Relaxed crystal structures

Lu(OH)2Cl (Pnma), relaxed in r2SCAN+D4:
{"group": "Pnma", "cell": {"a": 12.606, "b": 3.496, "c": 6.162}, "sites": [["Lu", "4c", 0.0532, 0.25, 0.2499], ["O", "4c", 0.0467, 0.25, 0.6303], ["O", "4c", 0.4201, 0.25, 0.5004], ["H", "4c", 0.1177, 0.25, 0.6905], ["H", "4c", 0.347, 0.25, 0.4521], ["Cl", "4c", 0.2883, 0.25, 0.8857]]}

LuO(OH) (P21/m), relaxed in r2SCAN+D4:
{"group": "P2_1/m", "cell": {"a": 4.237, "b": 3.531, "c": 5.816, "beta": 109.4}, "sites": [["Lu", "2e", 0.1665, 0.25, 0.3116], ["O", "2e", 0.732, 0.25, 0.4456], ["O", "2e", 0.75, 0.25, 0.9381], ["H", "2e", 0.5162, 0.25, 0.9205]]}

Lu(OH)3 (P63/m), relaxed in r2SCAN+D4:
{"group": "P6_3/m", "cell": {"a": 6.181, "c": 3.433}, "sites": [["Lu", "2c", "1/3", "2/3", 0.25], ["O", "6h", 0.3967, 0.0855, 0.25], ["H", "6h", 0.2756, 0.1399, 0.25]]}

Lu(OH)3 (R3c), relaxed in r2SCAN+D4:
{"group": "R3c", "cell": {"a": 5.709, "c": 15.003}, "sites": [["Lu", "6a", 0, 0, 0], ["O", "18b", 0.3567, -0.0017, 0.2528], ["H", "18b", 0.2015, 0.9009, 0.2915]]}

LuO(OH) (Pmn21), relaxed in r2SCAN+D4:
{"group": "Pmn2_1", "cell": {"a": 3.388, "b": 5.376, "c": 4.737}, "sites": [["Lu", "2a", 0, 0.7718, 0.989], ["O", "2a", 0, 0.1071, 0.2426], ["O", "2a", 0, 0.3874, 0.7762], ["H", "2a", 0, 0.2832, 0.9513]]}

LuO(OH) (P63mc), relaxed in r2SCAN+D4:
{"group": "P6_3mc", "cell": {"a": 3.693, "c": 6.817}, "sites": [["Lu", "2b", "1/3", "2/3", 0], ["O", "2b", "1/3", "2/3", 0.3348], ["O", "2a", 0, 0, 0.0891], ["H", "2a", 0, 0, 0.2301]]}

LuO(OH) (R3m), relaxed in r2SCAN+D4:
{"group": "R3m", "cell": {"a": 3.409, "c": 14.227}, "sites": [["Lu", "3a", 0, 0, 0], ["O", "3a", 0, 0, 0.4174], ["O", "3a", 0, 0, 0.6027], ["H", "3a", 0, 0, 0.4877]]}

Lu(OH)3·H2O (P1), relaxed in r2SCAN+D4:
{"group": "P1", "cell": {"a": 4.365, "b": 4.391, "c": 4.409, "alpha": 95.89, "beta": 92.96, "gamma": 93.49}, "sites": [["Lu", "1a", 0, 0, 0], ["O", "1a", 0.4791, 0.9484, 0.8881], ["O", "1a", 0.8764, 0.4746, 0.9436], ["O", "1a", 0.963, 0.8818, 0.4729], ["O", "1a", 0.3604, 0.3759, 0.3523], ["H", "1a", 0.4685, 0.9744, 0.6733], ["H", "1a", 0.6996, 0.4514, 0.8], ["H", "1a", 0.827, 0.6987, 0.4464], ["H", "1a", 0.499, 0.4339, 0.1978], ["H", "1a", 0.2528, 0.5579, 0.4192]]}

Lu(OH)3 (P63), relaxed in r2SCAN+D4:
{"group": "P6_3", "cell": {"a": 5.682, "c": 4.735}, "sites": [["Lu", "2b", "1/3", "2/3", 0.25], ["O", "6c", 0.347, 0.0164, 0.0282], ["H", "6c", 0.2839, 0.1012, 0.1632]]}

Lu(OH)3 (P63), relaxed in r2SCAN+rVV10:
{"group": "P6_3", "cell": {"a": 5.672, "c": 4.699}, "sites": [["Lu", "2b", "1/3", "2/3", 0.25], ["O", "6c", 0.3459, 0.0176, 0.0305], ["H", "6c", 0.2823, 0.102, 0.1673]]}

Lu(OH)3 (P6322), relaxed in r2SCAN+D4:
{"group": "P6_322", "cell": {"a": 5.773, "c": 4.937}, "sites": [["Lu", "2c", "1/3", "2/3", 0.25], ["O", "6g", 0.354, 0, 0], ["H", "6g", 0.1884, 0, 0]]}

Lu2O(OH)4 (P21), relaxed in r2SCAN+D4:
{"group": "P2_1", "cell": {"a": 5.511, "b": 4.763, "c": 8.697, "beta": 107.83}, "sites": [["Lu", "2a", 0.1768, 0.2673, 0.3992], ["Lu", "2a", 0.3993, 0.25, 0.8065], ["O", "2a", 0.1536, 0.0156, 0.6024], ["O", "2a", 0.4394, 0.5453, 0.6001], ["O", "2a", 0.2542, 0.5317, 0.205], ["O", "2a", 0.0527, 0.4999, 0.8005], ["O", "2a", 0.6382, 0.5679, 0.9719], ["H", "2a", 0.3382, 0.7176, 0.6016], ["H", "2a", 0.1275, 0.683, 0.183], ["H", "2a", 0.0777, 0.593, 0.9029], ["H", "2a", 0.7058, 0.7121, 0.9173]]}
